Relaxed structures: Si0.25Ge0.75/Si0.53125Ge0.46875 on Ge(110)

Each layer is strained to the substrate's lattice, and an alloy is one quasirandom cell.

A superlattice of the two layers (Ge78Si50), relaxed in r2SCAN:
128
Lattice="7.9903 0 0 0 11.3 0 0 0 31.2281" pbc="T T T"
Ge 0.003 0.009 0.981
Ge 3.991 0.019 0.963
Ge 2.002 4.271 0.956
Ge 5.988 4.275 0.952
Si 7.988 5.644 0.965
Si 3.997 5.666 1.003
Ge 2.005 9.885 0.989
Ge 5.985 9.886 1.002
Ge 5.988 2.843 2.946
Ge 7.987 7.035 2.923
Ge 3.999 1.421 2.955
Ge 7.988 1.43 2.964
Ge 2.004 2.859 2.979
Si 3.997 7.01 2.961
Ge 2.03 8.426 2.952
Ge 5.959 8.441 2.99
Ge 5.961 4.25 4.945
Si 2.029 4.28 4.919
Ge 0.02 5.624 4.924
Si 3.978 5.647 4.907
Ge 2.001 9.879 4.924
Ge 4.033 11.27 4.927
Ge 7.952 11.264 4.924
Si 5.988 9.845 4.951
Ge 4.025 1.447 6.882
Ge 7.962 1.452 6.88
Si 5.985 2.847 6.894
Ge 2.007 2.861 6.857
Ge 4.023 7.046 6.884
Ge 7.962 7.068 6.905
Ge 2.002 8.451 6.897
Si 5.987 8.467 6.869
Ge 5.989 4.272 8.839
Si 7.979 5.652 8.845
Ge 5.985 9.858 8.835
Ge 4.002 0.004 8.85
Ge 2.002 4.3 8.853
Si 4.007 5.671 8.873
Ge 2.007 9.888 8.862
Ge 7.985 11.298 8.855
Ge 4.002 1.42 10.834
Ge 7.987 1.424 10.84
Ge 5.991 2.843 10.834
Si 4 7.014 10.828
Ge 7.986 7.035 10.802
Ge 2.029 8.426 10.826
Ge 5.961 8.439 10.845
Ge 2.003 2.858 10.853
Si 2.031 4.278 12.796
Ge 5.96 4.251 12.837
Ge 0.023 5.626 12.802
Si 3.976 5.65 12.773
Si 5.986 9.845 12.802
Ge 2.005 9.874 12.803
Ge 4.034 11.269 12.803
Ge 7.953 11.261 12.802
Ge 2.011 2.851 14.726
Si 5.983 8.471 14.722
Ge 4.024 1.432 14.766
Ge 7.963 1.45 14.756
Si 5.981 2.848 14.795
Ge 4.024 7.034 14.76
Ge 7.963 7.082 14.771
Ge 2.008 8.471 14.799
Ge 0.024 -0.001 16.738
Ge 2.025 4.244 16.747
Si 5.965 4.21 16.73
Si 4.035 5.622 16.734
Ge 7.949 5.622 16.748
Si 1.999 9.896 16.719
Ge 5.992 9.867 16.683
Ge 3.972 11.295 16.75
Si 5.988 2.79 18.629
Si 3.998 7.025 18.645
Ge 2 8.429 18.621
Si 3.997 1.446 18.674
Si 7.987 1.449 18.665
Si 2.001 2.792 18.683
Si 7.989 7.045 18.68
Ge 5.99 8.429 18.676
Si 4.024 0.018 20.549
Si 7.961 0.02 20.547
Si 3.965 5.615 20.543
Si 5.989 9.951 20.549
Si 1.998 4.242 20.563
Ge 5.992 4.248 20.56
Si 0.031 5.615 20.551
Ge 2.002 9.951 20.555
Ge 3.995 1.453 22.483
Ge 7.989 1.46 22.486
Si 2.001 2.849 22.476
Si 5.987 2.85 22.527
Ge 0.001 7.046 22.484
Ge 3.995 7.023 22.504
Ge 2.002 8.488 22.525
Ge 5.988 8.489 22.462
Ge 0.032 0.01 24.477
Ge 3.962 0.01 24.478
Ge 2.025 4.215 24.465
Si 5.964 4.214 24.459
Si 4.025 5.617 24.478
Ge 7.958 5.616 24.482
Si 1.998 9.893 24.461
Ge 5.992 9.895 24.464
Si 3.995 1.446 26.41
Si 7.989 1.455 26.404
Si 2.002 2.792 26.423
Si 5.986 2.791 26.355
Si 0.001 7.045 26.417
Si 3.995 7.021 26.392
Ge 2.001 8.429 26.362
Ge 5.989 8.43 26.433
Si 4.024 0.019 28.288
Si 7.96 0.022 28.284
Si 1.997 4.245 28.3
Ge 5.993 4.248 28.282
Si 0.028 5.614 28.287
Si 3.967 5.612 28.291
Ge 1.998 9.956 28.291
Si 5.991 9.95 28.311
Ge 3.996 1.47 30.213
Ge 7.988 1.463 30.223
Si 5.991 2.848 30.239
Si 1.998 2.86 30.22
Ge 0 7.032 30.232
Ge 3.994 7.035 30.242
Ge 1.996 8.469 30.237
Ge 5.993 8.485 30.224
